Relaxed structures: P-6m2 ZrTe(10-10) on F-43m ZnS(110)

4 cells of ZrTe(10-10) on 3 of ZnS(110), with [1-210] along [1-10]; the film is strained by +4.0% and +0.3% in the plane and −2.2% along its normal. The learned potential PET-MAD placed the film on the substrate, for up to three pairs of terminations. DFT then relaxed up to 6 Å on each side of the interface, with the rest of the substrate held and the rest of the film rigid, and the same atoms of each slab alone.

The interface (30 S, 16 Te, 30 Zn and 16 Zr atoms), relaxed in r2SCAN+rVV10:
92
Lattice="3.7975 0 0 0 16.1114 0 0 0 43.2" pbc="T T F"
S 3.796 4.121 6.664
S 3.796 9.491 6.664
S 3.796 14.861 6.664
Zn 1.896 3.067 7.23
Zn 1.896 8.438 7.23
Zn 1.896 13.809 7.23
Zn 0.002 5.366 8.604
Zn 0.002 10.737 8.604
Zn 0.002 16.107 8.604
S 1.9 1.343 8.706
S 1.9 6.714 8.706
S 1.9 12.084 8.706
Zn 1.9 2.696 10.612
S 0.001 4.047 10.563
Zn 1.9 8.066 10.612
S 0.001 9.418 10.563
Zn 1.9 13.437 10.612
S 0.001 14.788 10.563
Zn 0 0 12.483
S 1.899 1.343 12.483
Zn 0 5.37 12.483
S 1.899 6.713 12.483
Zn 0 10.741 12.483
S 1.899 12.084 12.483
Zn 1.899 2.685 14.382
S 0 4.028 14.382
Zn 1.899 8.056 14.382
S 0 9.398 14.382
Zn 1.899 13.426 14.382
S 0 14.769 14.382
Zn 0 0 16.28
S 1.899 1.343 16.28
Zn 0 5.37 16.28
S 1.899 6.713 16.28
Zn 0 10.741 16.28
S 1.899 12.084 16.28
Zn 1.899 2.685 18.179
S 0 4.028 18.179
Zn 1.899 8.056 18.179
S 0 9.398 18.179
Zn 1.899 13.426 18.179
S 0 14.769 18.179
Zn 3.797 10.807 19.992
Zn 3.796 0.026 20.064
S 1.898 1.384 20.132
Zn 3.796 5.314 20.133
S 1.898 6.681 20.062
S 1.898 12.096 20.067
Zn 1.896 8.169 21.84
S 3.795 9.495 21.871
S 3.796 14.624 21.851
Zn 1.897 13.349 22.04
S 3.795 4.042 22.137
Zn 1.896 2.637 22.156
Zn 3.795 5.836 23.612
Zn 3.796 10.87 23.678
Zn 3.794 15.979 23.657
S 1.896 7.078 23.817
S 1.896 1.077 23.882
S 1.897 12.136 24.055
Te 3.795 14.444 26.107
Te 3.795 9.984 26.224
Te 3.794 2.303 26.42
Te 3.795 5.964 26.458
Zr 1.896 12.247 27.09
Zr 1.896 0.245 27.414
Zr 1.896 8.061 27.434
Zr 1.896 4.103 27.656
Te 1.895 10.244 29.436
Te 1.895 14.172 29.421
Te 1.895 2.082 29.67
Te 1.895 6.178 29.659
Zr 3.794 0.065 30.615
Zr 3.794 8.213 30.601
Zr 3.794 12.206 30.568
Zr 3.793 4.134 30.693
Te 3.793 2.126 32.761
Te 3.793 6.153 32.761
Te 3.793 10.181 32.761
Te 3.793 14.209 32.761
Zr 1.893 0.111 33.851
Zr 1.893 4.139 33.851
Zr 1.893 8.167 33.851
Zr 1.893 12.195 33.851
Te 1.881 2.127 36.059
Te 1.881 6.155 36.059
Te 1.881 10.183 36.059
Te 1.881 14.211 36.059
Zr 3.778 0.114 36.534
Zr 3.778 4.142 36.534
Zr 3.778 8.17 36.534
Zr 3.778 12.197 36.534

The strained slab of P-6m2 ZrTe(10-10) alone (16 Te and 16 Zr atoms), relaxed in r2SCAN+rVV10:
32
Lattice="3.7975 0 0 0 16.1114 0 0 0 24" pbc="T T F"
Te 3.795 2.121 6.861
Te 3.795 6.149 6.861
Te 3.795 10.177 6.862
Te 3.795 14.205 6.861
Zr 1.896 0.108 8.067
Zr 1.896 4.135 8.067
Zr 1.896 8.163 8.067
Zr 1.896 12.191 8.067
Te 1.897 2.121 10.188
Te 1.897 6.149 10.187
Te 1.897 10.177 10.187
Te 1.897 14.205 10.187
Zr 3.796 0.107 11.252
Zr 3.796 4.135 11.252
Zr 3.796 8.163 11.252
Zr 3.796 12.191 11.252
Te 3.796 2.121 13.393
Te 3.796 6.149 13.393
Te 3.796 10.177 13.393
Te 3.796 14.204 13.393
Zr 1.896 0.107 14.483
Zr 1.896 4.134 14.483
Zr 1.896 8.162 14.483
Zr 1.896 12.19 14.483
Te 1.883 2.123 16.691
Te 1.883 6.15 16.691
Te 1.883 10.178 16.691
Te 1.883 14.206 16.691
Zr 3.78 0.109 17.167
Zr 3.78 4.137 17.167
Zr 3.78 8.165 17.167
Zr 3.78 12.193 17.167
